Relaxed crystal structures

GaAlAs2 (P63mc), relaxed in r2SCAN+rVV10:
{"group": "P6_3mc", "cell": {"a": 3.995, "c": 13.086}, "sites": [["Al", "2a", 0, 0, 0], ["As", "2a", 0, 0, 0.1873], ["Ga", "2b", "1/3", "2/3", 0.2506], ["As", "2b", "1/3", "2/3", 0.4383]]}

Zn3Al2Sn3As8 (I-43m), relaxed in r2SCAN+rVV10:
{"group": "I-43m", "cell": {"a": 11.614}, "sites": [["Zn", "12e", 0.2351, 0, 0], ["Sn", "12d", 0.25, 0.5, 0], ["Al", "8c", 0.2419, 0.2419, 0.2419], ["As", "8c", 0.1237, 0.1237, 0.1237], ["As", "24g", 0.3767, 0.3767, 0.14]]}

Cd3Al2Sn3As8 (I-43m), relaxed in r2SCAN+rVV10:
{"group": "I-43m", "cell": {"a": 11.958}, "sites": [["Cd", "12e", 0.2441, 0, 0], ["Sn", "12d", 0.25, 0.5, 0], ["Al", "8c", 0.241, 0.241, 0.241], ["As", "8c", 0.1278, 0.1278, 0.1278], ["As", "24g", 0.3698, 0.3698, 0.1307]]}

Zn3Al2Ge3As8 (I-43m), relaxed in r2SCAN+rVV10:
{"group": "I-43m", "cell": {"a": 11.296}, "sites": [["Ge", "12e", 0.2542, 0, 0], ["Zn", "12d", 0.25, 0.5, 0], ["Al", "8c", 0.2602, 0.2602, 0.2602], ["As", "8c", 0.1276, 0.1276, 0.1276], ["As", "24g", 0.3766, 0.3766, 0.1237]]}

Mg3Al2Ge3As8 (I-43m), relaxed in PBEsol:
{"group": "I-43m", "cell": {"a": 11.599}, "sites": [["Ge", "12e", 0.2455, 0, 0], ["Mg", "12d", 0.25, 0.5, 0], ["Al", "8c", 0.2645, 0.2645, 0.2645], ["As", "8c", 0.1278, 0.1278, 0.1278], ["As", "24g", 0.3803, 0.3803, 0.1346]]}

In3Ga3Al2As8 (I-43m), relaxed in r2SCAN+rVV10:
{"group": "I-43m", "cell": {"a": 11.62}, "sites": [["In", "12e", 0.2591, 0, 0], ["Ga", "12d", 0.25, 0.5, 0], ["Al", "8c", 0.2488, 0.2488, 0.2488], ["As", "8c", 0.1288, 0.1288, 0.1288], ["As", "24g", 0.3675, 0.3675, 0.1163]]}

CuAlSi2As4 (P-42m), relaxed in r2SCAN+rVV10:
{"group": "P-42m", "cell": {"a": 5.463, "c": 5.6}, "sites": [["Cu", "1a", 0, 0, 0], ["Al", "1d", 0.5, 0.5, 0], ["Si", "2f", 0.5, 0, 0.5], ["As", "4n", 0.2407, 0.2407, 0.2487]]}

Be3Al2Ge3As8 (I-43m), relaxed in PBEsol:
{"group": "I-43m", "cell": {"a": 10.943}, "sites": [["Ge", "12e", 0.2642, 0, 0], ["Be", "12d", 0.25, 0.5, 0], ["Al", "8c", 0.2593, 0.2593, 0.2593], ["As", "8c", 0.1278, 0.1278, 0.1278], ["As", "24g", 0.3726, 0.3726, 0.1071]]}

LiAlAs4 (F222), relaxed in r2SCAN+rVV10:
{"group": "F222", "cell": {"a": 10.492, "b": 11.283, "c": 4.448}, "sites": [["Al", "4a", 0, 0, 0], ["Li", "4c", 0.25, 0.25, 0.25], ["As", "16k", 0.1467, 0.0979, 0.6284]]}
